Relaxed structures: Pm-3m SrMg(110) on Fm-3m SrF2(110)

1 cell of SrMg(110) on 1 of SrF2(110), with [001] along [1-10]; the film is strained by −2.3% and −2.3% in the plane and +0.8% along its normal. The learned potential PET-MAD placed the film on the substrate, for up to three pairs of terminations. DFT then relaxed up to 6 Å on each side of the interface, with the rest of the substrate held and the rest of the film rigid, and the same atoms of each slab alone.

The interface (18 F, 4 Mg and 13 Sr atoms), relaxed in r2SCAN+rVV10:
35
Lattice="4.0827 0 0 0 5.7739 0 0 0 43.2" pbc="T T F"
F 2.042 1.354 7.442
F 2.042 4.419 7.434
Sr 0 0 7.57
Sr 2.04 2.887 9.394
F 0.001 1.447 9.482
F 0.001 4.326 9.48
Sr 4.082 0 11.518
F 2.042 1.446 11.484
F 2.042 4.326 11.482
F 0 1.444 13.539
Sr 2.041 2.887 13.539
F 0 4.33 13.539
Sr 0 0 15.581
F 2.041 1.444 15.581
F 2.041 4.33 15.581
F 0 1.444 17.622
Sr 2.041 2.887 17.622
F 0 4.33 17.622
Sr 0 0 19.651
F 2.041 1.442 19.663
F 2.041 4.332 19.663
F 0 1.445 21.69
Sr 2.041 2.887 21.711
F 0 4.329 21.69
Sr 0 0 23.69
F 2.041 1.47 23.766
F 2.041 4.305 23.765
Sr 2.041 2.888 25.893
Mg 4.082 0 27.237
Mg 4.081 2.884 28.99
Sr 2.04 5.77 29.995
Sr 2.038 2.884 32.782
Mg 4.081 5.772 32.958
Mg 4.078 2.876 35.594
Sr 2.039 5.763 35.891

The strained slab of Pm-3m SrMg(110) alone (4 Mg and 4 Sr atoms), relaxed in r2SCAN+rVV10:
8
Lattice="4.0827 0 0 0 5.7739 0 0 0 22.4" pbc="T T F"
Sr 2.041 2.874 6.625
Mg 4.081 5.761 7.043
Mg 0.001 2.883 9.529
Sr 2.042 5.769 9.846
Sr 2.04 2.882 12.665
Mg 0 5.77 12.842
Mg 4.08 2.874 15.478
Sr 2.041 5.761 15.774
